Relaxed structures from a DFT study of the Σ5 (310)[001] symmetric tilt grain boundary in bcc Fe

They can include metastable forms and reference structures, such as a clean host or a free molecule. Learned potentials proposed many of the starting structures, and made any amorphous part.

One form of the boundary (Fe30, net moment 80.8 μB), relaxed in r2SCAN:
{"group": "P2_1", "cell": {"a": 2.866, "b": 28.087, "c": 4.754, "beta": 107.55}, "sites": [["Fe", "2a", 0.0506, 0.7938, 0.8486], ["Fe", "2a", 0.0537, 0.3902, 0.3547], ["Fe", "2a", 0.0599, 0.1151, 0.8414], ["Fe", "2a", 0.1479, 0.0193, 0.046], ["Fe", "2a", 0.154, 0.4867, 0.5542], ["Fe", "2a", 0.222, 0.691, 0.0637], ["Fe", "2a", 0.2467, 0.9224, 0.2459], ["Fe", "2a", 0.2523, 0.2602, 0.7547], ["Fe", "2a", 0.2532, 0.5846, 0.7527], ["Fe", "2a", 0.2807, 0.1533, 0.4337], ["Fe", "2a", 0.3457, 0.8255, 0.4462], ["Fe", "2a", 0.3524, 0.358, 0.9537], ["Fe", "2a", 0.4327, 0.7295, 0.6524], ["Fe", "2a", 0.4431, 0.051, 0.6434], ["Fe", "2a", 0.4528, 0.4546, 0.1535]]}

One form of the boundary (Fe28, net moment 75.4 μB), relaxed in r2SCAN:
{"group": "Cmc2_1", "cell": {"a": 2.866, "b": 9.065, "c": 26.087}, "sites": [["Fe", "4a", 0, 0.0298, 0.9825], ["Fe", "4a", 0, 0.0719, 0.3781], ["Fe", "4a", 0, 0.0982, 0.7343], ["Fe", "4a", 0, 0.1276, 0.0874], ["Fe", "4a", 0, 0.1661, 0.6198], ["Fe", "4a", 0, 0.1703, 0.2734], ["Fe", "4a", 0, 0.2283, 0.8434], ["Fe", "4a", 0, 0.2317, 0.1851], ["Fe", "4a", 0, 0.2708, 0.5172], ["Fe", "4a", 0, 0.3295, 0.9476], ["Fe", "4a", 0, 0.3711, 0.413], ["Fe", "4a", 0, 0.4301, 0.0514], ["Fe", "4a", 0, 0.4701, 0.3091], ["Fe", "4a", 0, 0.4738, 0.6606]]}

One form of the boundary (Fe28, net moment 75.4 μB), relaxed in r2SCAN:
{"group": "Cmc2_1", "cell": {"a": 2.866, "b": 9.065, "c": 26.076}, "sites": [["Fe", "4a", 0, 0.0259, 0.1881], ["Fe", "4a", 0, 0.0299, 0.8364], ["Fe", "4a", 0, 0.0699, 0.5787], ["Fe", "4a", 0, 0.129, 0.9403], ["Fe", "4a", 0, 0.1705, 0.4749], ["Fe", "4a", 0, 0.2293, 0.0445], ["Fe", "4a", 0, 0.2686, 0.7123], ["Fe", "4a", 0, 0.2717, 0.3707], ["Fe", "4a", 0, 0.3299, 0.8007], ["Fe", "4a", 0, 0.3338, 0.1471], ["Fe", "4a", 0, 0.3724, 0.6147], ["Fe", "4a", 0, 0.4013, 0.2617], ["Fe", "4a", 0, 0.4282, 0.9055], ["Fe", "4a", 0, 0.4701, 0.5098]]}

One form of the boundary (Fe28, net moment 75.5 μB), relaxed in r2SCAN:
{"group": "P2_1/c", "cell": {"a": 2.866, "b": 26.259, "c": 4.754, "beta": 107.55}, "sites": [["Fe", "4e", 0.0496, 0.5516, 0.6], ["Fe", "4e", 0.1324, 0.1887, 0.2958], ["Fe", "4e", 0.1484, 0.6564, 0.7982], ["Fe", "4e", 0.249, 0.0864, 0.5004], ["Fe", "4e", 0.3498, 0.5172, 0.1993], ["Fe", "4e", 0.449, 0.6203, 0.4027], ["Fe", "4e", 0.4933, 0.73, 0.6093]]}

The cleaved cell (Fe28, net moment 76.1 μB), relaxed in r2SCAN:
28
Lattice="2.8665 0 0 1.4332 4.5323 0 0 0 39.087" pbc="T T F"
Fe 1.429 3.463 7.248
Fe 2.862 1.569 8.008
Fe 2.862 4.286 8.962
Fe 1.429 2.458 9.856
Fe 2.862 0.657 10.779
Fe 2.862 3.375 11.675
Fe 1.429 1.568 12.579
Fe 1.429 4.28 13.482
Fe 2.862 2.472 14.391
Fe 1.429 0.653 15.28
Fe 1.429 3.395 16.219
Fe 2.862 1.523 17.063
Fe 2.862 4.311 18.129
Fe 1.429 2.448 18.764
Fe 2.862 0.904 20.048
Fe 1.429 2.998 21.067
Fe 1.429 0.28 21.996
Fe 2.862 2.078 22.889
Fe 1.429 3.888 23.793
Fe 1.429 1.174 24.701
Fe 2.862 2.99 25.606
Fe 2.862 0.27 26.509
Fe 1.429 2.08 27.412
Fe 2.862 3.896 28.309
Fe 2.862 1.164 29.23
Fe 1.429 2.992 30.125
Fe 1.429 0.276 31.078
Fe 2.862 2.169 31.839
